Relaxed point defects in ScZrGe2 (Cmcm)

Each is one defect in a periodic cell, named by the atoms that it adds and removes. Nearby atoms may have rearranged, and its site needn't be the most stable one. Unless it was free, the lattice is the bulk crystal's, which may come from another functional.

One Sc vacancy (Ge36Sc17Zr18), relaxed in r2SCAN:
71
Lattice="0 0 11.3516 5.9547 -10.5663 0 23.8187 -21.1327 0" pbc="T T T"
Ge 25.81 -27.733 0.946
Zr 25.813 -25.018 0.946
Ge 21.85 -22.011 0.946
Sc 19.827 -19.802 0.946
Ge 15.873 -17.167 0.946
Zr 11.909 -14.525 0.946
Zr 15.869 -14.451 0.946
Ge 11.909 -11.528 0.946
Ge 7.924 -11.445 0.946
Sc 9.946 -9.236 0.946
Ge 5.955 -6.83 0.946
Ge 23.819 -25.082 2.829
Sc 19.846 -22.466 2.826
Sc 23.819 -22.425 2.844
Ge 17.864 -20.199 2.839
Ge 21.918 -20.24 2.791
Zr 13.886 -17.252 2.828
Zr 17.864 -17.233 2.836
Ge 13.889 -14.541 2.835
Sc 9.928 -11.9 2.826
Ge 7.856 -9.673 2.791
Zr 3.978 -6.686 2.828
Ge 3.975 -3.974 2.835
Ge 25.806 -27.723 4.728
Zr 25.805 -25.003 4.722
Ge 21.817 -22.049 4.728
Sc 19.859 -19.794 4.707
Ge 15.877 -17.157 4.728
Zr 11.909 -14.456 4.732
Zr 15.878 -14.436 4.722
Ge 7.956 -11.483 4.728
Ge 11.909 -11.492 4.728
Sc 5.955 -9.235 4.733
Sc 9.914 -9.228 4.707
Ge 5.955 -6.601 4.718
Ge 23.819 -25.092 6.622
Sc 19.839 -22.465 6.622
Sc 23.819 -22.459 6.622
Ge 17.864 -20.198 6.622
Ge 21.828 -20.184 6.622
Zr 13.891 -17.248 6.622
Zr 17.864 -17.246 6.622
Ge 13.897 -14.537 6.622
Sc 9.934 -11.898 6.622
Ge 7.945 -9.617 6.622
Zr 3.973 -6.682 6.622
Ge 3.968 -3.971 6.622
Ge 25.806 -27.723 8.515
Zr 25.805 -25.003 8.522
Ge 21.817 -22.049 8.515
Sc 19.859 -19.794 8.536
Ge 15.877 -17.157 8.515
Zr 11.909 -14.456 8.512
Zr 15.878 -14.436 8.522
Ge 7.956 -11.483 8.515
Ge 11.909 -11.492 8.515
Sc 5.955 -9.235 8.51
Sc 9.914 -9.228 8.536
Ge 5.955 -6.601 8.525
Ge 23.819 -25.082 10.415
Sc 19.846 -22.466 10.417
Sc 23.819 -22.425 10.4
Ge 17.864 -20.199 10.405
Zr 13.886 -17.252 10.416
Zr 17.864 -17.233 10.408
Ge 13.889 -14.541 10.408
Sc 9.928 -11.9 10.417
Zr 3.978 -6.686 10.416
Ge 3.975 -3.974 10.408
Ge 21.918 -20.24 10.453
Ge 7.856 -9.673 10.453

One Zr vacancy (Ge36Sc18Zr17), relaxed in r2SCAN:
71
Lattice="0 0 11.3516 5.9547 -10.5663 0 23.8187 -21.1327 0" pbc="T T T"
Ge 25.796 -27.712 0.946
Zr 25.792 -25.008 0.946
Ge 21.845 -22.05 0.946
Sc 19.869 -19.77 0.946
Ge 15.887 -17.146 0.946
Zr 15.891 -14.442 0.946
Ge 7.928 -11.484 0.946
Ge 11.909 -11.358 0.946
Sc 5.955 -9.186 0.946
Sc 9.904 -9.203 0.946
Ge 5.955 -6.446 0.946
Ge 13.82 -14.553 2.728
Ge 4.044 -3.986 2.728
Sc 19.845 -22.483 2.817
Sc 23.819 -22.455 2.84
Ge 17.864 -20.188 2.834
Ge 21.838 -20.208 2.839
Zr 13.896 -17.257 2.836
Zr 17.864 -17.227 2.84
Sc 9.928 -11.916 2.817
Ge 7.935 -9.642 2.839
Zr 3.968 -6.691 2.836
Ge 23.819 -25.088 2.856
Ge 25.806 -27.727 4.733
Zr 25.824 -25.021 4.718
Ge 21.824 -22.068 4.729
Sc 19.851 -19.804 4.729
Ge 15.877 -17.16 4.733
Zr 11.909 -14.456 4.694
Zr 15.859 -14.455 4.718
Ge 7.949 -11.502 4.729
Ge 11.909 -11.519 4.704
Sc 5.955 -9.237 4.738
Sc 9.922 -9.237 4.729
Ge 5.955 -6.599 4.722
Ge 23.819 -25.129 6.622
Sc 19.839 -22.47 6.622
Sc 23.819 -22.477 6.622
Ge 17.864 -20.2 6.622
Ge 21.833 -20.209 6.622
Zr 13.89 -17.252 6.622
Zr 17.864 -17.285 6.622
Ge 13.891 -14.539 6.622
Sc 9.935 -11.904 6.622
Ge 7.94 -9.643 6.622
Zr 3.974 -6.686 6.622
Ge 3.973 -3.973 6.622
Ge 25.806 -27.727 8.511
Zr 25.824 -25.021 8.525
Ge 21.824 -22.068 8.514
Sc 19.851 -19.804 8.514
Ge 15.877 -17.16 8.511
Zr 11.909 -14.456 8.549
Zr 15.859 -14.455 8.525
Ge 7.949 -11.502 8.514
Ge 11.909 -11.519 8.54
Sc 5.955 -9.237 8.506
Sc 9.922 -9.237 8.514
Ge 5.955 -6.599 8.521
Ge 23.819 -25.088 10.388
Sc 19.845 -22.483 10.427
Sc 23.819 -22.455 10.404
Ge 17.864 -20.188 10.409
Ge 21.838 -20.208 10.404
Zr 13.896 -17.257 10.407
Zr 17.864 -17.227 10.404
Sc 9.928 -11.916 10.427
Ge 7.935 -9.642 10.404
Zr 3.968 -6.691 10.407
Ge 13.82 -14.553 10.516
Ge 4.044 -3.986 10.516

One Ge vacancy (Ge35Sc18Zr18, net moment 0.6 μB), relaxed in r2SCAN:
71
Lattice="0 0 11.3516 5.9547 -10.5663 0 23.8187 -21.1327 0" pbc="T T T"
Ge 25.799 -27.762 0.946
Zr 25.808 -25.048 0.946
Ge 21.768 -22.088 0.946
Sc 19.786 -19.83 0.946
Ge 15.884 -17.196 0.946
Zr 11.909 -14.612 0.946
Zr 15.875 -14.481 0.946
Ge 8.005 -11.522 0.946
Sc 5.955 -9.291 0.946
Sc 9.988 -9.263 0.946
Ge 5.955 -6.673 0.946
Ge 23.819 -25.121 2.838
Sc 23.819 -22.483 2.819
Ge 17.864 -20.286 2.822
Ge 21.816 -20.216 2.837
Zr 13.904 -17.281 2.841
Zr 17.864 -17.278 2.844
Ge 13.884 -14.557 2.83
Ge 7.958 -9.65 2.837
Zr 3.96 -6.714 2.841
Ge 3.98 -3.991 2.83
Sc 19.799 -22.481 2.852
Sc 9.975 -11.914 2.852
Ge 25.804 -27.728 4.734
Zr 25.807 -25.015 4.723
Ge 21.826 -22.063 4.72
Sc 19.82 -19.8 4.726
Ge 15.878 -17.162 4.734
Zr 11.909 -14.456 4.722
Zr 15.876 -14.448 4.723
Ge 7.948 -11.497 4.72
Ge 11.909 -11.509 4.742
Sc 5.955 -9.245 4.714
Sc 9.953 -9.233 4.726
Ge 5.955 -6.609 4.73
Ge 23.819 -25.097 6.622
Sc 19.847 -22.466 6.622
Sc 23.819 -22.461 6.622
Ge 17.864 -20.173 6.622
Ge 21.826 -20.204 6.622
Zr 13.892 -17.251 6.622
Zr 17.864 -17.239 6.622
Ge 13.894 -14.539 6.622
Sc 9.926 -11.9 6.622
Ge 7.947 -9.638 6.622
Zr 3.973 -6.685 6.622
Ge 3.97 -3.972 6.622
Ge 25.804 -27.728 8.51
Zr 25.807 -25.015 8.521
Ge 21.826 -22.063 8.524
Sc 19.82 -19.8 8.517
Ge 15.878 -17.162 8.51
Zr 11.909 -14.456 8.522
Zr 15.876 -14.448 8.521
Ge 7.948 -11.497 8.524
Ge 11.909 -11.509 8.501
Sc 5.955 -9.245 8.529
Sc 9.953 -9.233 8.517
Ge 5.955 -6.609 8.513
Ge 23.819 -25.121 10.406
Sc 19.799 -22.481 10.392
Sc 23.819 -22.483 10.424
Ge 17.864 -20.286 10.421
Ge 21.816 -20.216 10.407
Zr 13.904 -17.281 10.402
Zr 17.864 -17.278 10.399
Ge 13.884 -14.557 10.413
Sc 9.975 -11.914 10.392
Ge 7.958 -9.65 10.407
Zr 3.96 -6.714 10.402
Ge 3.98 -3.991 10.413
